Relaxed structures: Cmc21 Bi2SiO5(110) on I-42d CuInS2(110)

2 cells of Bi2SiO5(110) on 2 of CuInS2(110), with [1-10] along [1-10]; the film is strained by +4.5% and −3.4% in the plane and +0.5% along its normal. The learned potential PET-MAD placed the film on the substrate, for up to three pairs of terminations. DFT then relaxed up to 6 Å on each side of the interface, with the rest of the substrate held and the rest of the film rigid, and the same atoms of each slab alone.

The interface (32 Bi, 24 Cu, 24 In, 80 O, 48 S and 16 Si atoms), relaxed in r2SCAN+rVV10:
224
Lattice="4.4591 6.3681 0 -9.0945 6.3681 0 0 0 57.6" pbc="T T F"
S 1.046 3.769 7.191
S -1.272 10.137 7.191
S -1.075 0.843 7.315
S -3.393 7.211 7.315
In -5.427 5.997 7.924
In 1.35 5.997 7.924
Cu -0.854 2.984 7.991
Cu -3.172 9.352 7.991
Cu -4.719 3.312 9.173
Cu 2.058 3.312 9.173
S -2.435 3.916 9.26
In -9.027 6.399 9.34
In -2.251 6.399 9.34
S -4.753 10.284 9.26
S -6.765 7.344 9.48
S 0.012 7.344 9.48
S -5.639 4.064 11.166
S 1.138 4.064 11.166
In -1.183 3.179 11.275
Cu -5.688 6.367 11.275
Cu 1.089 6.367 11.275
In -3.501 9.547 11.275
S -3.504 7.072 11.4
S 3.273 7.072 11.4
S -6.908 7.072 13.112
S -0.131 7.072 13.112
Cu 0 0 13.225
In -4.547 3.184 13.225
In 2.229 3.184 13.225
Cu -2.318 6.368 13.225
S -2.231 4.072 13.338
S -4.549 10.441 13.338
S -1.072 0.888 15.055
S -3.39 7.256 15.055
Cu -1.159 3.184 15.168
In -5.706 6.368 15.168
In 1.071 6.368 15.168
Cu -3.477 9.552 15.168
S 1.028 3.888 15.281
S -1.29 10.256 15.281
S -2.36 3.888 16.999
S -4.678 10.256 16.999
In 0 0 17.112
Cu -4.547 3.184 17.112
Cu 2.23 3.184 17.112
In -2.318 6.368 17.112
S -6.778 7.256 17.225
S -0.001 7.257 17.225
S -5.619 4.072 18.942
S 1.157 4.073 18.942
In -1.159 3.184 19.055
Cu -5.706 6.368 19.055
Cu 1.071 6.368 19.055
In -3.477 9.552 19.055
S -3.519 7.072 19.168
S 3.257 7.072 19.168
S -6.908 7.072 20.886
S -0.131 7.072 20.886
Cu 0 0 20.999
In -4.547 3.184 20.999
In 2.23 3.184 20.999
Cu -2.318 6.368 20.999
S -2.231 4.072 21.112
S -4.549 10.441 21.112
S -1.072 0.888 22.83
S -3.39 7.256 22.83
Cu -1.159 3.184 22.942
In -5.706 6.368 22.942
In 1.071 6.368 22.942
Cu -3.477 9.552 22.942
S 1.028 3.888 23.055
S -1.29 10.256 23.055
S -2.379 3.897 24.724
S -4.734 10.229 24.751
In -2.294 6.38 24.873
S -6.814 7.293 24.937
Cu -0.1 9.531 24.889
In -4.645 12.694 24.881
Cu 2.139 3.241 25.019
S 0.026 7.24 25.036
In -0.922 3.134 26.587
S -5.779 4.075 26.645
Cu -5.671 6.349 26.698
Cu 1.014 6.332 26.92
S -3.519 7.095 26.927
S 3.226 7.063 26.92
In -3.673 9.579 26.887
S 1.291 4.073 27.002
S -2.417 4.152 28.348
Cu -1.896 6.361 28.276
S -6.886 7.361 28.334
Cu -8.929 6.317 28.543
In -0.23 9.362 28.531
S 0.098 6.999 28.923
S -4.515 10.435 29.016
In 2.137 3.373 29.535
O -5.178 3.774 30.42
O -0.355 0.733 30.544
Bi -1.702 2.848 30.486
O 0.231 3.665 30.523
Bi -6.49 6.225 30.544
O 2.412 4.973 31.086
O -4.453 6.588 31.113
O -6.622 8.317 31.226
O -1.974 4.803 31.371
O -2.092 8.017 31.532
Si 3.432 6.101 31.603
Bi 0.043 5.526 31.747
Si -1.132 9.274 31.717
Bi -4.266 8.543 31.848
O 0.275 8.735 32.439
O -4.418 11.752 32.466
O 2.479 7.05 32.629
O -1.984 10.356 32.689
Bi -3.414 5.271 32.951
Bi 1.163 2.077 33.083
Si 1.541 8.185 33.414
Si -3.066 11.402 33.405
O 0.667 4.273 33.523
O -6.751 6.435 33.581
O -2.03 3.12 33.653
O -3.852 7.43 33.68
O -1.528 5.905 33.793
O -6.076 9.065 33.863
O 0.849 7.486 34.673
O -3.671 10.708 34.709
Bi 2.969 4.768 34.833
Bi -1.571 7.941 34.822
Bi -0.734 4.33 35.214
Bi -5.257 7.493 35.316
O 0.516 2.121 35.48
O -4.046 5.32 35.492
O 1.222 4.961 36.274
O -3.325 8.145 36.274
O -1.028 6.61 36.415
O -5.575 9.794 36.415
O 3.522 6.385 36.489
O -1.025 9.569 36.489
Si 0.048 1.253 36.755
Si -4.499 4.437 36.755
Bi 1.122 6.97 37.048
Bi -3.425 10.154 37.048
O -3.138 3.827 37.517
O -7.685 7.011 37.517
O -0.825 2.297 37.749
O -5.372 5.481 37.749
Bi 2.144 3.566 38.227
Bi -2.404 6.75 38.227
Si -1.87 3.352 38.519
Si -6.417 6.536 38.519
O -1.069 4.713 38.8
O -5.616 7.897 38.8
O 1.728 5.721 38.856
O -2.819 8.905 38.856
O -0.5 7.36 38.999
O -5.047 10.544 38.999
O -2.528 2.602 39.773
O -7.076 5.786 39.773
Bi 3.998 6.242 39.976
Bi -0.549 9.426 39.976
Bi 0.292 5.772 40.466
Bi -4.255 8.956 40.466
O 1.528 3.604 40.659
O -3.019 6.787 40.659
O 2.251 6.431 41.442
O -2.296 9.615 41.442
O 0.001 8.08 41.583
O -4.546 11.264 41.583
O 0.093 1.487 41.657
O -4.454 4.671 41.657
Si 1.077 2.723 41.923
Si -3.47 5.907 41.923
Bi -2.308 2.072 42.216
Bi -6.855 5.256 42.216
O -2.109 5.297 42.685
O -6.656 8.481 42.685
O 0.205 3.767 42.917
O -4.343 6.951 42.917
Bi 3.173 5.036 43.395
Bi -1.374 8.22 43.395
Si -0.84 4.822 43.687
Si -5.388 8.006 43.687
O -0.04 6.183 43.968
O 2.758 7.191 44.024
O -4.587 9.367 43.968
O -1.79 10.375 44.024
O 0.529 8.83 44.168
O -4.018 12.014 44.168
O -1.499 4.072 44.941
O -6.046 7.256 44.941
Bi 0.555 1.317 45.094
Bi -3.993 4.501 45.094
Bi 1.362 7.285 45.653
Bi -3.185 10.469 45.653
O 2.699 5.324 45.854
O -1.848 8.508 45.854
O 0.976 3.353 46.243
O -3.571 6.537 46.243
O -1.151 1.587 46.593
O -5.698 4.771 46.593
O -3.368 3.341 46.833
O -7.915 6.525 46.833
Si 2.058 4.321 46.923
Si -2.49 7.505 46.923
Bi -1.027 3.548 47.294
Bi -5.574 6.732 47.294
O -1.264 6.643 47.597
O -5.811 9.827 47.597
O 1.118 5.231 47.983
O -3.429 8.416 47.983
Bi 0.037 0.171 48.629
Bi -4.51 3.355 48.629
Si 0.036 6.345 48.619
Si -4.511 9.529 48.619
O 0.383 2.452 48.822
O -4.165 5.636 48.822
O 0.86 7.684 48.794
O -3.688 10.868 48.794
O -2.808 3.628 49.916
O -0.702 5.677 49.89
O -7.355 6.812 49.916
O -5.25 8.861 49.89
Bi -2.789 5.602 50.398
Bi -7.337 8.786 50.398

The strained slab of Cmc21 Bi2SiO5(110) alone (32 Bi, 80 O and 16 Si atoms), relaxed in r2SCAN+rVV10:
128
Lattice="4.4591 6.3681 0 -9.0945 6.3681 0 0 0 33.6" pbc="T T F"
Bi -1.338 2.823 6.645
Bi -5.885 6.007 6.645
O -0.676 0.834 7.135
O 0.499 3.529 7.124
O -5.223 4.018 7.135
O -4.048 6.713 7.125
O -1.843 4.11 8.208
O 2.41 5.052 8.239
O -6.39 7.293 8.208
O -2.137 8.236 8.24
Bi 0.191 5.226 8.412
Si 3.388 6.286 8.403
Bi -4.357 8.411 8.413
Si -1.16 9.47 8.403
O 0.251 8.836 9.052
O -4.296 12.02 9.051
O 2.654 7.418 9.405
O -1.893 10.602 9.405
Bi 1.204 1.864 9.716
Bi -3.343 5.048 9.716
Si 1.431 8.261 10.104
Si -3.116 11.444 10.104
O 0.598 4.147 10.193
O -3.95 7.331 10.193
O -1.547 5.835 10.428
O -6.095 9.019 10.428
O -2.487 3.241 10.784
O -7.035 6.425 10.783
O 0.725 7.3 11.172
O -3.822 10.484 11.172
Bi 2.955 4.703 11.366
Bi -1.592 7.887 11.366
Bi -0.704 4.319 11.932
Bi -5.251 7.503 11.932
O 0.496 2.141 12.065
O -4.052 5.325 12.065
O 1.237 4.953 12.854
O -3.31 8.137 12.854
O -1.013 6.602 12.995
O -5.56 9.786 12.995
O 3.537 6.378 13.069
O -1.01 9.562 13.069
Si 0.063 1.245 13.335
Si -4.485 4.429 13.335
Bi 1.137 6.962 13.628
Bi -3.41 10.146 13.628
O -3.123 3.82 14.097
O -7.671 7.003 14.097
O -0.81 2.289 14.329
O -5.357 5.473 14.329
Bi 2.158 3.558 14.807
Bi -2.389 6.742 14.807
Si -1.855 3.345 15.098
Si -6.402 6.529 15.098
O -1.054 4.706 15.38
O 1.743 5.713 15.436
O -5.602 7.89 15.38
O -2.804 8.897 15.436
O -0.485 7.352 15.579
O -5.032 10.536 15.579
O -2.514 2.594 16.353
O -7.061 5.778 16.353
Bi 4.013 6.234 16.555
Bi -0.535 9.418 16.555
Bi 0.307 5.764 17.046
Bi -4.24 8.948 17.046
O 1.543 3.596 17.239
O -3.004 6.78 17.239
O 2.266 6.423 18.022
O -2.281 9.607 18.022
O 0.108 1.479 18.237
O -4.44 4.663 18.237
O 0.016 8.072 18.163
O -4.531 11.256 18.163
Si 1.092 2.716 18.503
Si -3.455 5.899 18.503
Bi -2.293 2.064 18.796
Bi -6.84 5.248 18.796
O -2.094 5.29 19.265
O -6.641 8.474 19.265
O 0.219 3.76 19.497
O -4.328 6.944 19.497
Bi 3.188 5.028 19.975
Bi -1.359 8.212 19.975
Si -0.826 4.815 20.267
Si -5.373 7.999 20.267
O -0.025 6.176 20.548
O -4.572 9.36 20.548
O 2.773 7.184 20.604
O -1.775 10.368 20.604
O 0.544 8.822 20.747
O -4.003 12.006 20.747
O -1.484 4.064 21.521
O -6.032 7.248 21.521
Bi 0.569 1.309 21.674
Bi -3.978 4.493 21.674
Bi 1.377 7.277 22.233
Bi -3.17 10.461 22.233
O 2.714 5.317 22.434
O -1.833 8.501 22.434
O 0.991 3.345 22.823
O -3.556 6.529 22.823
O -1.136 1.58 23.173
O -5.683 4.764 23.173
O -3.353 3.333 23.413
O -7.9 6.517 23.413
Si 2.072 4.313 23.503
Si -2.475 7.497 23.503
Bi -1.012 3.54 23.873
Bi -5.56 6.724 23.873
O -1.249 6.635 24.177
O -5.797 9.819 24.177
O 1.133 5.224 24.563
O -3.414 8.408 24.563
Bi 0.052 0.164 25.209
Bi -4.496 3.348 25.209
Si 0.051 6.338 25.199
Si -4.497 9.521 25.199
O 0.397 2.445 25.402
O -4.15 5.629 25.402
O 0.875 7.677 25.374
O -3.673 10.861 25.374
O -2.793 3.621 26.496
O -0.688 5.67 26.47
O -7.34 6.805 26.496
O -5.235 8.854 26.47
Bi -2.775 5.594 26.978
Bi -7.322 8.778 26.978
